Relaxed structures from a DFT study of the ligand transfer F* + SiCl4 → Cl* + SiFCl3, which hands Cl to a top Hf atom (originally bonded to 6 F) on HfF4(100)

They can include metastable forms and reference structures, such as a clean host or a free molecule. Learned potentials proposed many of the starting structures, and made any amorphous part.

A slab (Cl4F128Hf32Si), relaxed in r2SCAN+rVV10 with the first 54 atoms held:
165
Lattice="12.5099 0 0 -3.1301 12.1119 0 0 0 30" pbc="T T F"
F 6.862 3.337 6
F -0.847 4.198 6.009
F -0.958 9.393 6
F 3.844 10.254 6.009
F 12.185 1.041 6.611
F 3.534 3.062 6.595
F 4.365 7.097 6.611
F 8.224 9.118 6.595
F 9.27 5.714 6.898
F 1.45 11.769 6.898
F 7.005 0.626 7.086
F -0.815 6.682 7.086
F 9.272 3.13 7.294
F 1.452 9.186 7.294
Hf 7.364 2.529 7.61
Hf 10.753 4.718 7.566
Hf -0.456 8.585 7.61
Hf 2.933 10.774 7.566
F 1.586 2.205 8.095
F 6.276 8.261 8.095
F 4.196 5.037 8.199
F 8.885 11.093 8.199
F 5.468 2.561 8.308
F 10.158 8.617 8.308
F 11.482 2.902 8.389
F 3.661 8.958 8.389
Hf -0.117 1.059 8.47
Hf 3.429 3.119 8.461
Hf 4.573 7.115 8.47
Hf 8.118 9.175 8.461
F 7.421 4.031 8.985
F -0.319 5.206 9.028
F -0.399 10.087 8.985
F 4.371 11.262 9.028
F 1.973 4.347 9.243
F 6.662 10.404 9.243
F 10.512 0.708 9.254
F 3.602 1.217 9.28
F 8.157 1.512 9.276
F 6.129 6.044 9.302
F 2.691 6.764 9.254
F 8.292 7.274 9.28
F 0.337 7.568 9.277
F -1.691 12.1 9.302
F 9.638 5.04 9.384
F 1.818 11.096 9.384
F 0.243 1.979 10.409
F 4.248 3.604 10.396
Hf 7.881 5.522 10.368
Hf 1.084 5.927 10.354
F 4.932 8.034 10.409
F 8.938 9.661 10.396
Hf 0.06 11.578 10.368
Hf 5.774 11.983 10.354
F 7.162 0.309 11.426
F 6.287 4.6 11.411
F 2.78 5.4 11.415
F -0.67 6.363 11.401
F -1.536 10.659 11.412
F 7.467 11.457 11.413
F 4.666 0.398 11.5
F 2.29 0.926 11.516
F 9.436 1.51 11.522
F 8.668 3.911 11.461
F 0.608 4.204 11.451
F 9.352 6.441 11.506
F 6.979 6.979 11.523
F 1.618 7.563 11.523
F 0.837 9.969 11.462
F 5.301 10.258 11.452
F 0.003 0.391 12.343
Hf 0.917 2.274 12.333
Hf 4.387 4.43 12.313
F 4.691 6.45 12.345
Hf 5.603 8.327 12.334
Hf 9.072 10.485 12.311
F 2.787 3.086 12.366
F 7.47 9.141 12.371
F 5.17 2.576 12.739
F 11.425 2.567 12.72
F 3.602 8.632 12.706
F 9.857 8.627 12.728
Hf 5.952 0.714 13.118
F 7.554 2.061 13.123
Hf 9.432 2.866 13.129
F 10.347 4.752 13.085
Hf 10.659 6.768 13.104
F -0.267 8.127 13.078
Hf 1.61 8.927 13.128
F 2.504 10.812 13.059
F 0.901 3.62 13.929
F 5.702 4.777 13.92
F -0.194 5.791 13.92
F 5.571 9.671 13.934
F -2.127 10.817 13.919
F 4.012 0.515 13.984
F 9.72 0.968 14.027
F 1.613 1.225 14.023
F 8.095 4.209 13.981
F 3.18 4.916 13.975
F 8.72 6.6 13.992
F 1.923 7.055 14.041
F 6.292 7.279 14.044
F 0.258 10.231 14.028
F 7.857 10.972 13.971
F 4.442 11.821 13.968
F 6.054 1.441 15.048
F -1.717 7.497 15.029
F 2.368 9.282 15.043
F 10.168 3.181 15.054
Hf 1.436 5.27 15.08
Hf 7.178 5.694 15.082
Hf 6.104 11.316 15.077
Hf -0.676 11.745 15.086
F 2.306 3.668 16.049
F 7.028 9.71 16.008
F 0.677 0.002 16.123
F 6.775 3.886 16.131
F -0.182 4.425 16.136
F 8.303 0.765 16.155
F 8.926 5.205 16.178
F 5.412 5.956 16.196
F 0.504 6.827 16.17
F -1.113 9.986 16.191
F 4.539 10.435 16.211
F 1.061 11.271 16.2
F 2.833 1.179 16.406
F 2.793 6.065 16.447
F 7.519 7.2 16.43
F 7.448 12.1 16.466
Hf 6.875 2.005 16.983
Hf 10.463 4.108 16.985
Hf -0.946 8.065 16.968
F 9.548 8.452 17.03
Hf 2.618 10.173 16.985
F 4.881 2.468 17.135
F 11.509 2.277 17.152
F 3.495 8.284 17.183
F 6.175 0.069 17.308
F 8.788 2.9 17.269
F 10.89 6.122 17.341
F 0.924 8.984 17.262
Hf 12.022 0.437 17.836
Hf 4.256 6.514 17.825
Hf 7.645 8.83 17.836
Hf 2.868 2.675 17.876
F 3.863 4.52 18.128
F 5.788 7.841 18.087
F 8.993 10.56 18.113
F 1.286 1.18 18.37
F 1.414 3.741 18.509
F 6.559 10.24 18.548
F -1.019 8.24 18.835
F 6.907 2.074 18.86
F 10.523 4.047 18.859
Cl 6.585 5.215 18.944
F 2.693 10.129 18.858
F 8.231 7.93 19.39
F 11.136 0.713 19.461
F 3.607 1.989 19.468
F 3.595 6.759 19.564
Si 6.595 5.187 21.045
Cl 8.465 4.674 21.536
Cl 5.24 3.82 21.595
Cl 6.102 7.018 21.689

A slab (Cl4F128Hf32Si), relaxed in r2SCAN+rVV10 with the first 54 atoms held:
165
Lattice="12.5099 0 0 -3.1301 12.1119 0 0 0 30" pbc="T T F"
F 6.862 3.337 6
F -0.847 4.198 6.009
F -0.958 9.393 6
F 3.844 10.254 6.009
F 12.185 1.041 6.611
F 3.534 3.062 6.595
F 4.365 7.097 6.611
F 8.224 9.118 6.595
F 9.27 5.714 6.898
F 1.45 11.769 6.898
F 7.005 0.626 7.086
F -0.815 6.682 7.086
F 9.272 3.13 7.294
F 1.452 9.186 7.294
Hf 7.364 2.529 7.61
Hf 10.753 4.718 7.566
Hf -0.456 8.585 7.61
Hf 2.933 10.774 7.566
F 1.586 2.205 8.095
F 6.276 8.261 8.095
F 4.196 5.037 8.199
F 8.885 11.093 8.199
F 5.468 2.561 8.308
F 10.158 8.617 8.308
F 11.482 2.902 8.389
F 3.661 8.958 8.389
Hf -0.117 1.059 8.47
Hf 3.429 3.119 8.461
Hf 4.573 7.115 8.47
Hf 8.118 9.175 8.461
F 7.421 4.031 8.985
F -0.319 5.206 9.028
F -0.399 10.087 8.985
F 4.371 11.262 9.028
F 1.973 4.347 9.243
F 6.662 10.404 9.243
F 10.512 0.708 9.254
F 3.602 1.217 9.28
F 8.157 1.512 9.276
F 6.129 6.044 9.302
F 2.691 6.764 9.254
F 8.292 7.274 9.28
F 0.337 7.568 9.277
F -1.691 12.1 9.302
F 9.638 5.04 9.384
F 1.818 11.096 9.384
F 0.243 1.979 10.409
F 4.248 3.604 10.396
Hf 7.881 5.522 10.368
Hf 1.084 5.927 10.354
F 4.932 8.034 10.409
F 8.938 9.661 10.396
Hf 0.06 11.578 10.368
Hf 5.774 11.983 10.354
F 7.162 0.308 11.426
F 6.288 4.6 11.411
F 2.78 5.4 11.415
F -0.67 6.363 11.401
F -1.537 10.659 11.412
F 7.467 11.456 11.414
F 4.665 0.399 11.5
F 2.289 0.926 11.516
F 9.436 1.511 11.522
F 8.668 3.912 11.463
F 0.608 4.204 11.451
F 9.353 6.441 11.506
F 6.979 6.979 11.523
F 1.618 7.563 11.523
F 0.836 9.969 11.462
F 5.301 10.258 11.452
F 0.002 0.391 12.344
Hf 0.916 2.274 12.332
Hf 4.387 4.43 12.312
F 4.691 6.45 12.344
Hf 5.603 8.327 12.334
Hf 9.072 10.484 12.311
F 2.787 3.086 12.365
F 7.47 9.14 12.372
F 5.17 2.576 12.739
F 11.424 2.567 12.719
F 3.603 8.632 12.707
F 9.857 8.627 12.728
Hf 5.952 0.714 13.119
F 7.554 2.06 13.122
Hf 9.432 2.866 13.13
F 10.346 4.752 13.088
Hf 10.66 6.767 13.104
F -0.267 8.127 13.078
Hf 1.61 8.928 13.128
F 2.504 10.811 13.057
F 0.901 3.618 13.929
F 5.702 4.777 13.92
F -0.192 5.791 13.917
F 5.572 9.672 13.935
F -2.127 10.817 13.918
F 4.013 0.514 13.985
F 9.719 0.966 14.026
F 1.614 1.223 14.022
F 8.095 4.206 13.985
F 3.18 4.917 13.973
F 8.718 6.599 13.991
F 1.924 7.056 14.041
F 6.291 7.279 14.044
F 0.259 10.231 14.029
F 7.857 10.971 13.973
F 4.441 11.82 13.97
F 6.055 1.442 15.05
F -1.716 7.494 15.029
F 2.369 9.284 15.043
F 10.169 3.178 15.055
Hf 1.436 5.27 15.079
Hf 7.177 5.694 15.082
Hf 6.103 11.316 15.078
Hf -0.676 11.745 15.086
F 2.306 3.669 16.048
F 7.025 9.71 16.013
F 0.677 0.003 16.123
F 6.774 3.889 16.136
F -0.183 4.425 16.133
F 8.302 0.765 16.155
F 8.928 5.205 16.177
F 5.41 5.957 16.195
F 0.505 6.826 16.169
F -1.113 9.986 16.19
F 4.538 10.436 16.213
F 1.061 11.272 16.202
F 2.832 1.18 16.405
F 2.794 6.067 16.444
F 7.52 7.198 16.43
F 7.447 12.101 16.467
Hf 6.875 2.006 16.984
Hf 10.463 4.108 16.986
Hf -0.945 8.064 16.968
F 9.549 8.449 17.029
Hf 2.617 10.174 16.986
F 4.88 2.468 17.135
F 11.51 2.277 17.157
F 3.495 8.285 17.183
F 6.175 0.07 17.311
F 8.788 2.899 17.267
F 10.893 6.121 17.342
F 0.925 8.983 17.26
Hf 12.022 0.435 17.837
Hf 4.255 6.515 17.825
Hf 7.647 8.827 17.838
Hf 2.865 2.675 17.875
F 3.855 4.521 18.127
F 5.788 7.841 18.086
F 8.997 10.558 18.109
F 1.289 1.174 18.372
F 1.403 3.735 18.501
F 6.566 10.235 18.561
F -1.016 8.243 18.834
F 6.904 2.082 18.861
F 10.517 4.049 18.859
F 2.69 10.129 18.859
Cl 6.569 5.217 18.952
F 8.238 7.923 19.387
F 11.132 0.702 19.46
F 3.604 1.997 19.47
F 3.587 6.76 19.562
Si 6.567 5.203 21.054
Cl 5.185 3.865 21.606
Cl 8.424 4.657 21.557
Cl 6.107 7.048 21.683

A slab (Cl4F128Hf32Si), relaxed in r2SCAN+rVV10 with the first 54 atoms held:
165
Lattice="12.5099 0 0 -3.1301 12.1119 0 0 0 30" pbc="T T F"
F 6.862 3.337 6
F -0.847 4.198 6.009
F -0.958 9.393 6
F 3.844 10.254 6.009
F 12.185 1.041 6.611
F 3.534 3.062 6.595
F 4.365 7.097 6.611
F 8.224 9.118 6.595
F 9.27 5.714 6.898
F 1.45 11.769 6.898
F 7.005 0.626 7.086
F -0.815 6.682 7.086
F 9.272 3.13 7.294
F 1.452 9.186 7.294
Hf 7.364 2.529 7.61
Hf 10.753 4.718 7.566
Hf -0.456 8.585 7.61
Hf 2.933 10.774 7.566
F 1.586 2.205 8.095
F 6.276 8.261 8.095
F 4.196 5.037 8.199
F 8.885 11.093 8.199
F 5.468 2.561 8.308
F 10.158 8.617 8.308
F 11.482 2.902 8.389
F 3.661 8.958 8.389
Hf -0.117 1.059 8.47
Hf 3.429 3.119 8.461
Hf 4.573 7.115 8.47
Hf 8.118 9.175 8.461
F 7.421 4.031 8.985
F -0.319 5.206 9.028
F -0.399 10.087 8.985
F 4.371 11.262 9.028
F 1.973 4.347 9.243
F 6.662 10.404 9.243
F 10.512 0.708 9.254
F 3.602 1.217 9.28
F 8.157 1.512 9.276
F 6.129 6.044 9.302
F 2.691 6.764 9.254
F 8.292 7.274 9.28
F 0.337 7.568 9.277
F -1.691 12.1 9.302
F 9.638 5.04 9.384
F 1.818 11.096 9.384
F 0.243 1.979 10.409
F 4.248 3.604 10.396
Hf 7.881 5.522 10.368
Hf 1.084 5.927 10.354
F 4.932 8.034 10.409
F 8.938 9.661 10.396
Hf 0.06 11.578 10.368
Hf 5.774 11.983 10.354
F 7.154 0.31 11.407
F 6.284 4.601 11.412
F 2.779 5.4 11.415
F -0.667 6.364 11.406
F -1.536 10.657 11.411
F 7.469 11.456 11.415
F 4.665 0.394 11.5
F 2.289 0.924 11.52
F 9.437 1.509 11.522
F 8.66 3.914 11.464
F 0.611 4.204 11.455
F 9.352 6.45 11.502
F 6.978 6.98 11.52
F 1.617 7.566 11.522
F 0.84 9.974 11.471
F 5.3 10.26 11.455
F 0.002 0.391 12.345
Hf 0.915 2.272 12.334
Hf 4.385 4.428 12.311
F 4.691 6.448 12.347
Hf 5.604 8.328 12.334
Hf 9.075 10.485 12.311
F 2.783 3.085 12.368
F 7.472 9.141 12.368
F 5.167 2.572 12.737
F 11.425 2.575 12.709
F 3.604 8.632 12.708
F 9.856 8.629 12.732
Hf 5.962 0.711 13.107
F 7.553 2.067 13.099
Hf 9.432 2.869 13.129
F 10.334 4.756 13.069
Hf 10.652 6.769 13.107
F -0.266 8.124 13.092
Hf 1.613 8.924 13.134
F 2.511 10.811 13.076
F 0.898 3.611 13.94
F 5.701 4.765 13.92
F -0.211 5.777 13.925
F 5.587 9.663 13.942
F -2.116 10.819 13.92
F 4.483 11.829 13.919
F 4.011 0.521 13.983
F 9.74 0.988 14.032
F 1.601 1.22 14.035
F 8.089 4.187 14.017
F 3.177 4.913 13.973
F 8.71 6.581 13.991
F 1.918 7.043 14.031
F 6.296 7.275 14.034
F 0.271 10.231 14.036
F 7.868 10.972 13.973
F 6.077 1.425 15.034
F 10.19 3.212 15.043
F -1.738 7.499 15.032
F 2.381 9.263 15.049
Hf 1.427 5.267 15.074
Hf 7.156 5.69 15.086
Hf 6.117 11.322 15.075
Hf -0.666 11.747 15.088
F 8.303 0.777 16.138
F 2.331 3.686 16.061
F 0.485 6.829 16.145
F 7.029 9.738 16.052
F 6.748 3.917 16.175
F -0.166 4.433 16.162
F 8.901 5.22 16.202
F 5.383 6.001 16.166
F -1.071 9.989 16.196
F 4.524 10.487 16.166
F 1.096 11.288 16.198
F -2.445 12.061 16.164
F 2.808 1.171 16.414
F 2.765 6.089 16.447
F 7.505 7.229 16.414
F 10.571 0.024 16.463
Hf 6.876 2.015 16.969
F 4.862 2.429 17.036
Hf 10.46 4.12 16.98
Hf -0.943 8.073 16.97
F 9.555 8.508 17.048
Hf 2.638 10.182 16.986
F 11.516 2.286 17.11
F 8.797 2.896 17.248
F 3.686 8.348 17.159
F 0.972 8.956 17.234
F 10.877 6.138 17.343
F 6.204 0.083 17.366
Hf 12.014 0.464 17.831
Hf 4.197 6.511 17.831
Hf 2.929 2.686 17.874
Hf 7.616 8.74 17.873
F 4.105 4.511 18.136
F 8.77 10.582 18.168
F 1.259 1.287 18.354
F 5.947 7.335 18.356
F 6.265 9.925 18.521
F 1.604 3.878 18.551
F 6.819 2.27 18.824
F 10.557 4.027 18.844
F -0.98 8.276 18.83
F 2.677 10.1 18.854
F 11.101 0.803 19.426
F 3.672 1.929 19.424
F 3.258 6.753 19.432
F 8.35 7.956 19.413
Cl 4.889 12.103 20.56
Cl 4.693 8.866 21.255
Cl 7.587 10.431 21.555
Si 5.578 10.618 21.746
Cl 5.143 11.06 23.669
